Relaxed surfaces of Gd2Mo4O15 (P-1)

Miller indices refer to the conventional cell with roughly a = 9.3 Å, b = 10.9 Å, c = 11.4 Å, alpha = 104.2°, beta = 109.3°, gamma = 109.3°. A slab's termination, or an adsorbate's site, needn't be the most stable one. Unless it was free, the lattice is the bulk crystal's, which may come from another functional.

A (1-10) slab (12 Gd, 24 Mo and 90 O atoms), relaxed in r2SCAN:
126
Lattice="11.4724 0 0 -5.6688 10.3225 0 0 0 31.9989" pbc="T T F"
O 2.051 7.737 7.84
O 7.949 0.343 8.226
Gd 0.804 5.77 8.192
O 2.738 4.677 8.332
O -1.39 6.239 8.498
O 5.269 3.328 8.842
O 0.044 3.71 8.795
Mo 2.766 9.057 8.816
O 7.884 4.399 8.93
O 4.52 8.948 8.992
Gd 7.191 2.216 9.382
Mo 3.733 3.833 9.558
Mo -2.714 5.773 9.618
O 0.42 0.978 9.713
O -3.807 7.146 9.809
O 5.464 0.7 9.895
O 9.38 2.207 10.019
O 2.914 2.445 10.112
Mo -0.354 2.513 10.059
O -2.864 9.869 10.165
O 0.962 6.367 10.251
O 2.047 8.883 10.405
Gd 6.455 9.098 10.479
Mo -1.306 10.113 10.908
O 3.999 4.88 11.005
O -0.616 8.429 11.031
O -2.065 5.227 11.164
O 5.2 7.294 11.228
O 6.826 2.639 11.586
O 0.025 3.19 11.656
Mo 0.956 7.426 11.661
O 11.005 0.026 12.11
O 2.676 6.99 12.191
Mo 4.408 6.312 12.396
O 4.231 0.48 12.514
O -4.035 8.466 12.656
O 5.965 5.075 12.808
O 0.099 6.458 12.783
O 1.117 9.064 12.871
Mo 6.599 3.433 13.132
Gd -1.083 4.509 13.318
Mo -0.05 0.706 13.676
O 3.323 4.89 13.687
O 1.673 1.03 13.776
O -2.442 6.329 13.777
O 8.173 3.588 13.936
O 4.726 7.173 13.857
O -0.939 2.227 14.023
O 5.454 2.537 14.098
Mo -3.343 7.784 14.127
O 8.143 0.78 14.322
Mo 1.588 9.604 14.506
Gd 3.745 1.037 14.747
O 0.829 4.943 14.823
O -2.254 8.995 14.884
O 5.312 9.874 14.928
Mo 2.604 4.695 15.273
O 6.91 7.386 15.337
O 2.574 8.369 15.255
O 0.089 9.931 15.394
O 2.884 3.012 15.646
O -1.412 4.39 15.776
Gd 9.052 2.282 15.913
Gd 4.777 7.84 16.086
O 3.769 5.732 16.223
O -0.527 7.11 16.352
O 2.268 0.192 16.603
O -0.217 1.753 16.744
O 6.919 2.736 16.661
Mo -0.247 5.427 16.726
O 8.518 0.248 17.07
O 4.611 1.127 17.113
O 1.528 5.179 17.176
Gd -1.388 9.085 17.25
Mo 0.769 0.518 17.492
O 5.687 9.342 17.677
Mo 5.7 2.338 17.871
O -3.097 7.585 17.9
O 3.296 7.894 17.976
O 9.102 2.949 18.142
O 5.657 6.533 18.062
O 4.798 3.793 18.221
O 0.684 9.092 18.222
O -0.966 5.232 18.312
Mo 2.407 9.415 18.322
Gd 3.44 5.613 18.681
Mo 7.23 6.69 18.866
O 1.241 1.058 19.127
O 2.258 3.665 19.216
O 7.864 5.048 19.192
O 6.392 1.655 19.342
O -1.875 9.642 19.483
Mo -2.051 3.81 19.603
O -0.32 3.132 19.808
O 2.824 10.096 19.888
Mo 1.4 2.696 20.337
O 2.332 6.931 20.343
O 7.002 7.485 20.411
O 8.629 2.828 20.771
O 4.422 4.894 20.834
O 2.974 1.694 20.967
O -1.642 5.241 20.995
Mo 3.663 0.009 21.089
Gd 7.375 1.023 21.519
O 0.311 1.238 21.593
O 1.395 3.754 21.748
O 5.222 0.249 21.831
Mo 2.71 7.607 21.941
O -0.547 7.67 21.893
O 4.448 7.91 21.984
O -3.106 9.421 22.101
O 6.163 2.973 22.189
O 1.938 9.144 22.286
Mo 5.072 4.348 22.38
Mo -1.374 6.285 22.444
Gd 6.64 7.904 22.616
O 9.31 1.174 23.006
O 5.949 5.72 23.066
Mo -0.408 1.063 23.182
O 2.308 6.411 23.205
O -2.91 6.796 23.157
O 3.748 3.884 23.501
O -0.384 5.437 23.671
Gd 1.554 4.35 23.808
O 5.881 9.777 23.771
O 0.308 2.382 24.159

A (10-1) slab (12 Gd, 24 Mo and 90 O atoms), relaxed in r2SCAN with the first 68 atoms held:
126
Lattice="10.924 0 0 5.0272 10.6498 0 0 0 33.1871" pbc="T T F"
O 2.194 1.481 12.069
O 11.567 5.84 12.122
O 7.553 4.371 12.268
O 10.628 0.27 12.585
O 9.693 8.364 12.989
O 7.123 9.643 13.142
O 11.236 3.191 13.284
O 3.128 3.872 13.319
O 8.142 0.921 13.368
O 4.017 6.733 13.453
Mo 11.132 4.915 13.571
O 7.337 6.817 13.575
Mo 8.167 8.388 13.839
O 12.394 8.41 13.822
Mo 7.445 4.833 13.922
O 9.469 5.347 14.06
Gd 1.194 1.134 14.196
O 5.748 4.786 14.208
O 3.547 1.014 14.514
O 7.884 3.194 14.69
O 12.221 5.375 14.867
O 10.021 1.602 15.173
Gd 3.651 5.255 15.185
O 6.3 1.042 15.321
Mo 8.324 1.556 15.459
Mo 12.629 8.65 15.542
O 8.402 8.629 15.559
Mo 4.636 1.474 15.81
O 13.458 10.222 15.806
O 5.855 10.305 15.928
O 7.626 5.468 16.013
O 1.716 2.517 16.062
O 4.532 3.198 16.097
O 13.673 7.396 16.239
O 11.103 8.675 16.392
O 5.14 6.119 16.796
O 8.215 2.018 17.113
O 4.202 0.549 17.259
O 2.65 4.908 17.312
Mo 6.768 5.714 17.515
Mo 1.651 3.441 17.555
Mo 5.586 10.235 17.668
Gd 9.172 8.765 17.782
O 10.898 3.851 17.9
O 4.636 8.812 18.025
O 7.485 7.173 18.151
O 10.702 1.034 18.294
O 7.386 4.225 18.442
O 7.206 10.097 18.433
Gd 3.543 6.821 18.499
O 10.38 7.085 18.751
O 2.349 2.498 18.868
Gd 9.186 2.762 19.12
O 5.344 5.358 19.177
O 10.55 10.136 19.187
O 12.952 8.549 19.325
O 5.244 2.41 19.468
O 8.093 0.771 19.595
O 12.755 5.732 19.719
Gd 3.557 0.818 19.838
Mo 12.17 9.998 19.952
Mo 5.961 3.87 20.104
Mo 11.078 6.142 20.064
O 10.079 4.675 20.308
O 8.528 9.034 20.36
O 4.514 7.565 20.506
O 7.589 3.464 20.824
O 1.626 0.909 21.227
O 10.842 2.001 7.559
O 8.577 7.369 7.767
O 9.96 10.192 7.846
O 8.356 2.662 8.547
Mo 10.01 2.235 9.005
O 5.574 2.019 9.063
Mo 4.77 0.428 9.276
Mo 8.665 7.094 9.424
O 3.017 0.621 9.643
O 10.736 3.724 9.747
O 7.893 5.518 9.709
O 10.488 7.061 9.935
O 10.428 0.708 10.012
Gd 12.066 5.386 9.965
Gd 6.878 3.48 10.176
O 7.804 8.397 10.273
O 2.704 3.883 10.506
O 10.554 10.107 10.601
O 13.514 7.001 10.836
Gd 6.427 10.242 10.877
O 8.529 2.156 11.036
O 5.066 5.497 11.064
O 13.297 9.833 11.225
O 5.127 8.322 11.274
O 4.984 2.53 11.631
Gd 11.56 8.428 11.604
Mo 4.224 6.881 11.685
Mo 9.008 0.638 11.877
Mo 3.3 2.903 11.861
O 9.919 2.218 21.425
O 11.045 7.103 21.54
O 5.118 4.165 21.593
O 8.221 6.387 21.595
O 12.032 9.904 21.695
Mo 8.147 8.13 21.841
O 4.48 0.878 21.919
Mo 11.047 0.979 22.13
Mo 4.516 7.983 22.174
O 15.307 9.954 22.151
Gd 8.996 4.301 22.36
O 6.508 8.585 22.369
O 13.788 7.943 22.712
O 5.11 6.508 23.05
O 9.271 8.542 23.127
O 11.044 4.489 23.265
Gd 11.563 8.518 23.383
O 7.007 4.553 23.544
O 3.155 4.757 23.622
Mo 4.667 1.018 23.677
O 11.349 1.458 23.716
Mo 5.255 4.689 23.86
O 5.016 2.793 24.076
O 10.978 10.561 24.244
Mo 12.419 5.018 24.32
O 3.215 0.571 24.402
O 12.094 6.755 24.64
O 5.221 5.18 25.454
O 12.316 4.204 25.788

A (21-2) slab (18 Gd, 36 Mo and 135 O atoms), relaxed in r2SCAN with the first 75 atoms held:
189
Lattice="12.1734 0 0 2.677 21.8389 0 0 0 26.8663" pbc="T T F"
O 8.727 12.701 11.44
O 3.766 16.813 11.383
O 5.54 18.831 11.407
O 6.462 1.901 11.518
O 4.03 10.805 11.465
O 8.856 16.046 11.604
O 1.048 1.66 11.743
O 1.33 9.354 11.657
O 13.633 12.7 11.821
O 6.156 14.595 11.796
O 4.646 6.57 11.855
O 6.42 8.587 11.878
O 12.636 18.299 11.966
O 4.5 3.814 12.42
O 9.049 0.559 12.535
O 10.929 14.093 12.544
Mo 4.397 17.965 12.536
O 10.962 9.11 12.572
Gd 6.928 20.453 12.586
Gd 11.166 1.8 12.733
Mo 5.299 2.254 12.792
O 9.064 3.135 12.753
O 2.371 5.415 12.926
O 11.968 6.672 12.881
Mo 10.18 7.606 12.876
Gd 12.387 10.967 12.871
O 8.14 18.495 12.87
O 4.128 0.95 12.951
O 7.418 10.762 13.101
Mo 8.602 12.1 13.083
Mo 8.925 16.952 13.113
O 6.907 5.03 13.236
Mo 4.127 11.155 13.18
O 9.174 21.217 13.166
O 14.419 21.419 13.238
O 2.796 18.483 13.326
O 12.181 3.849 13.399
O 8.534 8.275 13.433
O 4.887 12.701 13.467
O 4.776 19.906 13.54
O 10.161 11.519 13.63
O 5.326 16.97 13.628
Mo 0.768 5.394 13.687
O 10.571 17.172 13.7
Mo 8.466 4.449 13.783
O 9.65 5.788 13.765
Mo 10.82 21.436 13.753
O 2.524 11.135 13.94
O 12.94 15.6 13.915
Gd 4.681 5.582 13.996
Mo 6.888 8.944 13.99
O 5.1 9.878 13.985
O 11.605 19.894 13.996
O 8.004 13.414 14.113
Mo 11.769 14.296 14.074
Gd 5.902 14.749 14.134
O 6.139 2.456 14.323
O 6.106 7.44 14.294
O 8.02 15.99 14.331
Gd 12.817 17.936 14.281
Mo 3.175 20.424 14.331
O 12.569 12.735 14.447
O 7.109 20.089 14.9
O 3.435 3.85 15.045
O 10.648 7.963 14.988
O 12.422 9.98 15.012
O 10.912 1.954 15.07
O 3.847 14.889 15.123
O 3.564 7.196 15.209
O 8.212 0.503 15.262
O 10.606 14.648 15.348
O 8.341 3.849 15.426
O 0.864 5.745 15.401
O 14.205 19.558 15.46
O 3.805 21.575 15.483
O 6.152 4.111 7.348
O 14.213 21.141 7.609
O 2.879 15.965 7.657
O 8.018 6.065 7.836
O 9.278 19.797 7.932
O 11.746 10.802 7.989
O 11.754 3.029 8.1
Mo 6.829 4.978 8.621
O 9.736 12.538 8.895
O 4.224 18 8.872
O 1.686 0.647 9.003
O 2.334 9.409 9.002
Gd 9.515 7.309 9.107
O 9.419 9.544 9.076
O 12.507 19.442 9.121
O 10.815 5.444 9.153
Mo 10.554 10.976 9.183
O 2.445 12.216 9.164
Mo 3.284 16.514 9.185
Mo 13.742 20.81 9.194
Gd 4.116 10.715 9.301
O 4.996 15.452 9.311
O 7.716 14.533 9.439
Mo 11.652 3.923 9.53
O 5.25 5.598 9.502
O 11.885 8.17 9.534
O 5.05 8.59 9.548
Gd 5.117 19.984 9.514
O 7.735 3.759 9.587
O 12.151 13.808 9.631
Mo 9.382 20.175 9.574
O 5.529 12.622 9.672
O 13.816 17.306 9.684
O 10.105 21.782 9.732
O 10.297 0.382 9.932
O 1.139 4.197 10.144
O 7.382 6.848 10.138
Mo 1.338 8.45 10.129
Mo 6.113 14.261 10.068
O 3.006 20.262 10.129
Mo 13.749 13.37 10.198
O 2.578 14.839 10.221
O 11.311 16.435 10.231
O 7.692 20.147 10.216
O 3.435 2.569 10.279
O 2.165 6.895 10.312
Gd 9.944 14.29 10.339
Mo 12.157 17.941 10.35
O 10.416 18.916 10.435
Mo 2.264 1.276 10.52
Gd 8.495 1.853 10.543
O 10.675 2.918 10.727
Gd 3.31 4.953 10.69
Mo 5.795 7.457 10.704
O 11.352 11.169 10.783
O 5.646 21.537 11.047
O 9.75 7.021 11.313
O 7.319 9.529 15.553
O 14.098 16.851 15.821
O 5.717 5.381 16.084
O 6.393 13.631 16.139
Mo 11.273 9.093 16.163
Gd 1.585 11.597 16.177
Gd 8.574 14.697 16.322
Mo 2.63 15.273 16.346
O 9.329 19.474 16.432
Gd 7.124 2.26 16.527
Mo 7.588 20.448 16.516
O 5.755 0.115 16.634
O 2.318 1.71 16.646
O 2.73 9.655 16.554
O 13.632 13.981 16.586
Mo 3.319 3.179 16.668
Mo 3.557 8.1 16.737
O 9.686 9.702 16.729
O 3.755 12.355 16.728
O 4.564 18.128 16.738
O 12.051 18.242 16.653
Mo 10.955 2.289 16.799
O 6.769 16.168 16.931
O 9.638 16.606 17.133
O 4.917 2.743 17.236
O 11.539 3.928 17.194
O 5.929 21.081 17.183
O 12.018 7.96 17.318
O 5.184 8.38 17.331
Mo 5.417 12.627 17.338
O 9.333 12.79 17.279
Mo 10.361 18.213 17.294
O 9.352 2.017 17.428
O 11.818 10.951 17.364
Gd 2.455 18.406 17.352
O 12.073 1.098 17.556
Gd 0.779 5.834 17.566
Mo 1.611 0.035 17.682
O 2.449 4.333 17.702
Mo 6.515 5.574 17.683
O 6.253 11.105 17.713
Mo 6.003 17.577 17.671
O 7.238 18.946 17.745
O 7.651 7.006 17.79
Gd 7.553 9.24 17.76
O 2.561 7.141 17.864
O 3.209 15.902 17.863
O 7.332 4.012 17.971
O 3.347 20.389 17.996
Mo 10.239 11.571 18.245
O 5.321 13.521 18.769
O 5.324 5.748 18.878
O 10.464 18.59 18.936
O 9.049 10.485 19.031
O 2.017 0.585 19.209
O 5.536 17.245 19.256
O 10.916 12.439 19.518
